Relaxed surfaces of S3CaY2 (C2/m)

Miller indices refer to the conventional cell with roughly a = 6.8 Å, b = 11.8 Å, c = 6.8 Å, beta = 109.5°. A slab's termination, or an adsorbate's site, needn't be the most stable one. Unless it was free, the lattice is the bulk crystal's, which may come from another functional.

A (10-1) slab (8 Ca, 24 S and 16 Y atoms), relaxed in r2SCAN:
48
Lattice="7.8815 0 0 0 11.7808 0 0 0 23.6705" pbc="T T F"
S 5.896 3.933 7.534
S 1.983 3.963 7.547
S 1.983 7.818 7.547
S 5.896 7.848 7.534
S 2.026 0 7.553
S 5.86 0 7.586
Ca 7.88 1.976 7.712
Ca 7.88 9.805 7.712
Y 3.956 2.006 7.847
Y 3.956 9.775 7.847
Y 3.982 5.89 7.886
Y 7.804 5.89 7.861
Y 1.99 0 10.407
Y 5.89 0 10.444
Ca 1.949 3.925 10.435
Y 5.881 3.929 10.397
Ca 1.949 7.855 10.435
Y 5.881 7.852 10.397
S 3.93 1.964 10.482
S 7.863 1.952 10.451
S 3.93 5.89 10.517
S 7.848 5.89 10.503
S 3.93 9.817 10.482
S 7.863 9.829 10.451
S 1.938 0 13.154
S 5.903 0 13.167
Ca 3.92 1.965 13.236
S 1.939 3.926 13.189
S 5.888 3.938 13.22
Y 7.861 5.89 13.227
S 5.888 7.843 13.22
S 1.939 7.854 13.189
Ca 3.92 9.816 13.236
Y 7.869 1.962 13.273
Y 3.879 5.89 13.263
Y 7.869 9.819 13.273
Y 1.886 0 15.784
Y 5.946 0 15.809
Y 1.913 3.885 15.824
Y 1.913 7.896 15.824
Ca 5.871 3.914 15.959
Ca 5.871 7.866 15.959
S 3.886 1.927 16.124
S 7.855 1.958 16.137
S 0.009 5.89 16.085
S 3.843 5.89 16.117
S 7.855 9.823 16.137
S 3.886 9.854 16.124

A (131) slab (8 Ca, 24 S and 16 Y atoms), relaxed in r2SCAN:
48
Lattice="8.8069 0 0 3.5608 10.5558 0 0 0 23.6884" pbc="T T F"
S 5.745 3.927 7.545
S 7.445 0.455 7.564
S 2.216 2.211 7.554
S 9.286 5.72 7.553
S 3.958 7.455 7.566
S 7.563 9.258 7.581
Ca 6.631 6.597 7.721
Ca 4.883 10.123 7.728
Y 4.81 1.343 7.881
Y 8.446 3.108 7.868
Y 3.062 4.818 7.873
Y 10.157 8.315 7.857
Ca 7.5 0.443 10.442
Y 2.232 2.229 10.414
Ca 5.744 3.964 10.426
Y 9.3 5.72 10.399
Y 3.981 7.472 10.435
Y 7.54 9.244 10.45
S 4.85 1.316 10.51
S 8.392 3.084 10.509
S 3.113 4.845 10.513
S 6.641 6.618 10.459
S 10.163 8.364 10.494
S 4.913 10.123 10.462
S 7.507 0.445 13.195
S 2.222 2.192 13.23
S 5.75 3.965 13.176
S 9.278 5.725 13.179
S 4.013 7.493 13.179
Ca 10.17 8.366 13.246
S 7.512 9.242 13.226
Y 4.884 10.121 13.239
Y 4.882 1.337 13.253
Y 8.37 3.089 13.289
Ca 3.12 4.845 13.262
Y 6.631 6.58 13.274
Y 7.513 0.495 15.831
Y 5.802 3.991 15.815
Y 9.224 5.701 15.82
Y 4.054 7.466 15.808
Ca 2.233 2.212 15.967
Ca 7.541 9.242 15.961
S 4.905 1.354 16.122
S 8.385 3.089 16.135
S 3.118 4.882 16.144
S 6.647 6.598 16.135
S 10.226 8.354 16.125
S 4.861 10.107 16.108
